Relaxed structures from a DFT study of NbCl5 adsorbed on bare RuAl(110)

They can include metastable forms and reference structures, such as a clean host or a free molecule. Learned potentials proposed many of the starting structures, and made any amorphous part.

A slab (Al32Cl5NbRu32), relaxed in r2SCAN+rVV10 with the first 32 atoms held:
70
Lattice="11.9071 0 0 -5.9535 8.4196 0 0 0 27" pbc="T T F"
Al 1.488 0 5
Al 4.465 0 5
Al 7.442 0 5
Al 10.419 0 5
Ru 0 2.105 5
Ru 2.977 2.105 5
Ru 5.954 2.105 5
Ru 8.93 2.105 5
Al -1.488 4.21 5
Al 1.488 4.21 5
Al 4.465 4.21 5
Al 7.442 4.21 5
Ru -2.977 6.315 5
Ru 0 6.315 5
Ru 2.977 6.315 5
Ru 5.954 6.315 5
Ru 0 0 7.105
Ru 2.977 0 7.105
Ru 5.954 0 7.105
Ru 8.93 0 7.105
Al -1.488 2.105 7.105
Al 1.488 2.105 7.105
Al 4.465 2.105 7.105
Al 7.442 2.105 7.105
Ru -2.977 4.21 7.105
Ru 0 4.21 7.105
Ru 2.977 4.21 7.105
Ru 5.954 4.21 7.105
Al -4.465 6.315 7.105
Al -1.488 6.315 7.105
Al 1.488 6.315 7.105
Al 4.465 6.315 7.105
Al 1.476 0.014 9.204
Al 10.425 0.02 9.201
Ru -0.001 2.11 9.212
Ru 2.983 2.097 9.205
Ru 5.951 2.1 9.232
Ru 8.922 2.1 9.201
Al -1.508 4.196 9.21
Al 1.512 4.201 9.205
Al 4.408 4.215 9.179
Al 7.502 4.208 9.173
Ru -2.968 6.323 9.171
Ru 0.01 6.295 9.179
Ru 2.971 6.322 9.177
Ru 5.943 6.317 9.212
Al -1.475 8.403 9.217
Al 1.476 8.411 9.181
Al -1.469 6.255 11.218
Al -4.422 6.386 11.186
Al 4.423 6.377 11.213
Ru 8.885 0.014 11.256
Al 1.506 2.113 11.286
Al 7.444 2.105 11.302
Al 10.391 2.125 11.296
Al 4.456 2.17 11.275
Ru 0.02 4.2 11.258
Ru 5.972 4.257 11.309
Al 1.482 6.303 11.274
Ru -2.935 8.403 11.306
Ru -0.012 0.029 11.352
Ru 8.902 4.228 11.405
Ru 3.005 4.25 11.432
Ru 0.004 8.363 11.359
Cl 4.439 0.691 13.168
Nb 5.985 4.641 13.516
Cl -3.464 5.033 13.746
Cl 5.726 7.103 13.692
Cl 3.545 4.393 13.851
Cl 6.373 2.743 14.805

A slab (Al32Cl5NbRu32), relaxed in r2SCAN+rVV10 with the first 32 atoms held:
70
Lattice="11.9071 0 0 -5.9535 8.4196 0 0 0 27" pbc="T T F"
Al 1.488 0 5
Al 4.465 0 5
Al 7.442 0 5
Al 10.419 0 5
Ru 0 2.105 5
Ru 2.977 2.105 5
Ru 5.954 2.105 5
Ru 8.93 2.105 5
Al -1.488 4.21 5
Al 1.488 4.21 5
Al 4.465 4.21 5
Al 7.442 4.21 5
Ru -2.977 6.315 5
Ru 0 6.315 5
Ru 2.977 6.315 5
Ru 5.954 6.315 5
Ru 0 0 7.105
Ru 2.977 0 7.105
Ru 5.954 0 7.105
Ru 8.93 0 7.105
Al -1.488 2.105 7.105
Al 1.488 2.105 7.105
Al 4.465 2.105 7.105
Al 7.442 2.105 7.105
Ru -2.977 4.21 7.105
Ru 0 4.21 7.105
Ru 2.977 4.21 7.105
Ru 5.954 4.21 7.105
Al -4.465 6.315 7.105
Al -1.488 6.315 7.105
Al 1.488 6.315 7.105
Al 4.465 6.315 7.105
Al 10.433 0.005 9.191
Ru 0.006 2.11 9.195
Ru 2.974 2.096 9.204
Ru 5.951 2.096 9.214
Ru 8.928 2.115 9.199
Al -1.498 4.207 9.192
Al 1.502 4.218 9.214
Al 4.442 4.208 9.173
Al 7.441 4.201 9.222
Ru -2.982 6.297 9.196
Ru 0.004 6.311 9.177
Ru 2.978 6.321 9.177
Ru 5.958 6.305 9.196
Al -4.47 8.413 9.222
Al -1.499 8.404 9.194
Al 1.495 8.411 9.174
Al 7.457 2.072 11.246
Al 7.428 6.282 11.23
Al -1.514 6.364 11.245
Al 4.499 6.405 11.246
Al 4.464 1.98 11.267
Al 10.421 2.082 11.258
Al 1.503 2.273 11.276
Ru -0.051 4.258 11.262
Ru 3.085 4.271 11.326
Al 1.528 6.264 11.275
Ru -3.014 8.386 11.341
Ru 0.041 8.357 11.272
Ru 2.97 8.403 11.265
Ru 0.035 0.022 11.357
Ru 5.933 4.215 11.414
Ru 8.924 4.216 11.517
Cl 1.545 0.824 13.177
Cl 4.362 3.455 13.304
Nb 7.21 4.077 13.488
Cl -2.319 4.266 13.869
Cl 7.127 1.887 14.301
Cl 6.661 5.945 14.735

A slab (Al32Cl5NbRu32), relaxed in r2SCAN+rVV10 with the first 32 atoms held:
70
Lattice="11.9071 0 0 -5.9535 8.4196 0 0 0 27" pbc="T T F"
Al 1.488 0 5
Al 4.465 0 5
Al 7.442 0 5
Al 10.419 0 5
Ru 0 2.105 5
Ru 2.977 2.105 5
Ru 5.954 2.105 5
Ru 8.93 2.105 5
Al -1.488 4.21 5
Al 1.488 4.21 5
Al 4.465 4.21 5
Al 7.442 4.21 5
Ru -2.977 6.315 5
Ru 0 6.315 5
Ru 2.977 6.315 5
Ru 5.954 6.315 5
Ru 0 0 7.105
Ru 2.977 0 7.105
Ru 5.954 0 7.105
Ru 8.93 0 7.105
Al -1.488 2.105 7.105
Al 1.488 2.105 7.105
Al 4.465 2.105 7.105
Al 7.442 2.105 7.105
Ru -2.977 4.21 7.105
Ru 0 4.21 7.105
Ru 2.977 4.21 7.105
Ru 5.954 4.21 7.105
Al -4.465 6.315 7.105
Al -1.488 6.315 7.105
Al 1.488 6.315 7.105
Al 4.465 6.315 7.105
Al 1.531 0.004 9.134
Al 10.391 0.014 9.189
Ru -0.003 2.123 9.208
Ru 2.977 2.111 9.185
Ru 5.965 2.099 9.196
Ru 8.92 2.102 9.19
Al -1.507 4.226 9.19
Al 1.5 4.214 9.209
Al 4.477 4.188 9.224
Al 7.424 4.216 9.231
Ru -2.985 6.308 9.185
Ru 0.001 6.308 9.188
Ru 2.987 6.324 9.204
Ru 5.938 6.309 9.216
Al -1.493 8.413 9.199
Al 1.498 8.409 9.207
Al 4.478 2.021 11.248
Al 7.428 2.031 11.248
Al -1.53 2.181 11.202
Al 4.471 6.356 11.246
Ru 2.927 0.018 11.287
Ru 0.024 0.054 11.294
Al 1.503 2.17 11.29
Ru 3.032 4.159 11.314
Ru -0.039 4.266 11.279
Ru 8.884 4.259 11.316
Al -1.55 6.329 11.293
Al 1.518 6.266 11.265
Al -4.482 6.352 11.265
Ru 0.011 8.352 11.268
Ru 8.977 0.017 11.493
Ru 5.948 4.177 11.481
Cl 7.559 3.401 13.218
Cl 4.348 5.011 13.213
Nb 10.973 0.284 13.408
Cl 2.701 8.266 13.899
Cl -0.661 2.502 14.082
Cl 6.21 7.36 14.866

A slab (Al32Cl5NbRu32), relaxed in rev-vdW-DF2 with the first 32 atoms held:
70
Lattice="11.9714 0 0 -5.9857 8.465 0 0 0 27.1458" pbc="T T F"
Al 1.496 0 5.027
Al 4.489 0 5.027
Al 7.482 0 5.027
Al 10.475 0 5.027
Ru 0 2.116 5.027
Ru 2.993 2.116 5.027
Ru 5.986 2.116 5.027
Ru 8.978 2.116 5.027
Al -1.496 4.233 5.027
Al 1.496 4.233 5.027
Al 4.489 4.233 5.027
Al 7.482 4.233 5.027
Ru -2.993 6.349 5.027
Ru 0 6.349 5.027
Ru 2.993 6.349 5.027
Ru 5.986 6.349 5.027
Ru 0 0 7.143
Ru 2.993 0 7.143
Ru 5.986 0 7.143
Ru 8.978 0 7.143
Al -1.496 2.116 7.143
Al 1.496 2.116 7.143
Al 4.489 2.116 7.143
Al 7.482 2.116 7.143
Ru -2.993 4.233 7.143
Ru 0 4.233 7.143
Ru 2.993 4.233 7.143
Ru 5.986 4.233 7.143
Al -4.489 6.349 7.143
Al -1.496 6.349 7.143
Al 1.496 6.349 7.143
Al 4.489 6.349 7.143
Ru -0.016 2.117 9.216
Ru 2.951 2.117 9.198
Ru 6.028 2.116 9.198
Ru 8.994 2.116 9.216
Al -1.499 4.247 9.222
Al 4.492 8.451 9.222
Al 4.49 -0.001 9.28
Al 1.499 4.241 9.267
Al 4.489 4.233 9.28
Al 7.481 4.241 9.268
Ru 2.993 6.331 9.263
Ru 5.986 6.329 9.261
Ru -2.993 6.368 9.261
Ru 0 6.367 9.263
Al -4.488 8.457 9.267
Al 1.494 8.457 9.268
Al 4.489 2.117 11.056
Al 1.408 2.123 11.299
Al 7.571 2.11 11.299
Ru -2.946 4.253 11.322
Ru -0.053 4.258 11.318
Ru 3.046 8.44 11.318
Ru 5.939 8.445 11.322
Al -1.496 2.117 11.365
Al -4.489 6.349 11.368
Al 1.497 6.349 11.37
Al 4.496 6.257 11.364
Al -1.503 6.441 11.364
Ru 2.951 0.08 11.494
Ru 6.022 0.077 11.498
Ru 2.957 4.155 11.498
Ru 6.028 4.153 11.494
Nb 4.489 2.117 13.685
Cl 2.758 0.399 13.867
Cl 6.177 0.354 13.877
Cl 6.221 3.835 13.867
Cl 2.801 3.88 13.877
Cl 4.489 2.117 16.064

A slab (Al32Cl5NbRu32), relaxed in vdW-DF2 with the first 32 atoms held:
70
Lattice="12.2309 0 0 -6.1155 8.6486 0 0 0 27.7344" pbc="T T F"
Al 1.528 0 5.136
Al 4.586 0 5.136
Al 7.644 0 5.136
Al 10.702 0 5.136
Ru 0 2.162 5.136
Ru 3.058 2.162 5.136
Ru 6.116 2.162 5.136
Ru 9.173 2.162 5.136
Al -1.529 4.324 5.136
Al 1.529 4.324 5.136
Al 4.586 4.324 5.136
Al 7.644 4.324 5.136
Ru -3.058 6.487 5.136
Ru 0 6.487 5.136
Ru 3.058 6.487 5.136
Ru 6.116 6.487 5.136
Ru 0 0 7.298
Ru 3.058 0 7.298
Ru 6.116 0 7.298
Ru 9.173 0 7.298
Al -1.528 2.162 7.298
Al 1.529 2.162 7.298
Al 4.586 2.162 7.298
Al 7.644 2.162 7.298
Ru -3.058 4.324 7.298
Ru 0 4.324 7.298
Ru 3.058 4.324 7.298
Ru 6.116 4.324 7.298
Al -4.586 6.487 7.298
Al -1.528 6.487 7.298
Al 1.529 6.487 7.298
Al 4.586 6.487 7.298
Ru -0.017 2.163 9.407
Ru 3.026 2.163 9.408
Ru 6.147 2.162 9.408
Ru 9.19 2.162 9.407
Al -1.531 4.341 9.418
Al 4.589 8.632 9.418
Al 4.588 0.004 9.492
Al 1.534 4.331 9.464
Al 4.586 4.321 9.492
Al 7.64 4.331 9.465
Ru -3.057 6.511 9.455
Ru 0 6.509 9.457
Ru 3.058 6.464 9.457
Ru 6.115 6.462 9.455
Al -4.582 8.642 9.465
Al 1.524 8.642 9.465
Al 4.587 2.163 11.34
Al 1.433 2.168 11.518
Al 7.741 2.157 11.518
Al -1.529 2.163 11.598
Ru -3.012 4.345 11.562
Ru -0.051 4.349 11.559
Al 4.593 6.393 11.596
Al -4.587 6.487 11.597
Al 1.529 6.487 11.6
Al -1.535 6.58 11.596
Ru 3.109 8.624 11.559
Ru 6.069 8.628 11.562
Ru 3.009 0.07 11.747
Ru 6.165 4.255 11.747
Ru 6.162 0.068 11.75
Ru 3.011 4.257 11.75
Nb 4.587 2.163 14.084
Cl 2.826 0.393 14.228
Cl 6.317 0.361 14.237
Cl 6.347 3.933 14.229
Cl 2.855 3.964 14.237
Cl 4.586 2.163 16.503

A slab (Al32Cl5NbRu32), relaxed in rev-vdW-DF2 with the first 32 atoms held:
70
Lattice="11.9714 0 0 -5.9857 8.465 0 0 0 27.1458" pbc="T T F"
Al 1.496 0 5.027
Al 4.489 0 5.027
Al 7.482 0 5.027
Al 10.475 0 5.027
Ru 0 2.116 5.027
Ru 2.993 2.116 5.027
Ru 5.986 2.116 5.027
Ru 8.978 2.116 5.027
Al -1.496 4.233 5.027
Al 1.496 4.233 5.027
Al 4.489 4.233 5.027
Al 7.482 4.233 5.027
Ru -2.993 6.349 5.027
Ru 0 6.349 5.027
Ru 2.993 6.349 5.027
Ru 5.986 6.349 5.027
Ru 0 0 7.143
Ru 2.993 0 7.143
Ru 5.986 0 7.143
Ru 8.978 0 7.143
Al -1.496 2.116 7.143
Al 1.496 2.116 7.143
Al 4.489 2.116 7.143
Al 7.482 2.116 7.143
Ru -2.993 4.233 7.143
Ru 0 4.233 7.143
Ru 2.993 4.233 7.143
Ru 5.986 4.233 7.143
Al -4.489 6.349 7.143
Al -1.496 6.349 7.143
Al 1.496 6.349 7.143
Al 4.489 6.349 7.143
Al 1.533 0.005 9.18
Al 10.45 0.015 9.239
Ru 2.993 2.124 9.235
Ru 5.997 2.11 9.243
Ru 8.969 2.113 9.242
Al -1.518 4.248 9.232
Ru -3.001 6.342 9.235
Ru 0.001 6.341 9.236
Al -1.502 8.459 9.238
Al 1.511 8.453 9.249
Ru -0.004 2.135 9.257
Al 1.511 4.234 9.251
Al 4.506 4.211 9.27
Al 7.461 4.239 9.278
Ru 5.972 6.345 9.261
Ru 3.002 6.356 9.251
Ru 2.939 0.021 11.323
Ru 0.026 0.056 11.35
Al 4.506 2.028 11.333
Al 7.466 2.036 11.318
Al -1.537 2.201 11.284
Ru -0.037 4.299 11.313
Al 1.535 6.304 11.347
Al -4.512 6.39 11.348
Al 4.498 6.394 11.307
Ru 0.011 8.394 11.305
Al 1.504 2.183 11.377
Ru 3.047 4.176 11.357
Ru 8.935 4.292 11.361
Al -1.561 6.371 11.385
Ru 9.03 0.017 11.548
Ru 5.98 4.201 11.524
Cl 7.61 3.442 13.28
Cl 4.362 5.017 13.274
Nb 11.003 0.27 13.473
Cl 2.688 8.299 13.958
Cl -0.685 2.486 14.157
Cl 6.19 7.373 14.938

A slab (Al32Cl5NbRu32), relaxed in vdW-DF2 with the first 32 atoms held:
70
Lattice="12.2309 0 0 -6.1155 8.6486 0 0 0 27.7344" pbc="T T F"
Al 1.528 0 5.136
Al 4.586 0 5.136
Al 7.644 0 5.136
Al 10.702 0 5.136
Ru 0 2.162 5.136
Ru 3.058 2.162 5.136
Ru 6.116 2.162 5.136
Ru 9.173 2.162 5.136
Al -1.529 4.324 5.136
Al 1.529 4.324 5.136
Al 4.586 4.324 5.136
Al 7.644 4.324 5.136
Ru -3.058 6.487 5.136
Ru 0 6.487 5.136
Ru 3.058 6.487 5.136
Ru 6.116 6.487 5.136
Ru 0 0 7.298
Ru 3.058 0 7.298
Ru 6.116 0 7.298
Ru 9.173 0 7.298
Al -1.528 2.162 7.298
Al 1.529 2.162 7.298
Al 4.586 2.162 7.298
Al 7.644 2.162 7.298
Ru -3.058 4.324 7.298
Ru 0 4.324 7.298
Ru 3.058 4.324 7.298
Ru 6.116 4.324 7.298
Al -4.586 6.487 7.298
Al -1.528 6.487 7.298
Al 1.529 6.487 7.298
Al 4.586 6.487 7.298
Al 1.564 0.005 9.38
Ru 3.058 2.168 9.425
Ru 6.129 2.161 9.445
Ru 9.16 2.152 9.445
Al -1.559 4.34 9.432
Al 1.551 4.326 9.446
Ru -3.064 6.483 9.427
Ru 0.001 6.477 9.424
Al -1.534 8.644 9.432
Al 1.541 8.635 9.446
Al 10.68 0.018 9.453
Ru -0.003 2.18 9.452
Al 4.604 4.303 9.472
Al 7.627 4.333 9.479
Ru 3.069 6.5 9.454
Ru 6.101 6.484 9.468
Al -1.575 2.242 11.505
Ru -0.031 4.384 11.548
Al 4.598 6.548 11.549
Ru 0.007 8.563 11.547
Ru 3.007 0.018 11.57
Al 4.603 2.065 11.563
Al 7.621 2.055 11.563
Al 1.55 2.23 11.61
Ru 3.106 4.255 11.596
Ru -3.095 4.393 11.606
Al 1.562 6.437 11.576
Al -4.602 6.534 11.579
Al -1.596 6.498 11.628
Ru 0.027 0.073 11.659
Ru 9.223 0.018 11.808
Ru 6.114 4.298 11.75
Cl 7.745 3.375 13.604
Cl 4.463 5.197 13.598
Nb 11.264 0.304 13.841
Cl 2.796 8.441 14.347
Cl -0.639 2.501 14.654
Cl 6.382 7.564 15.293
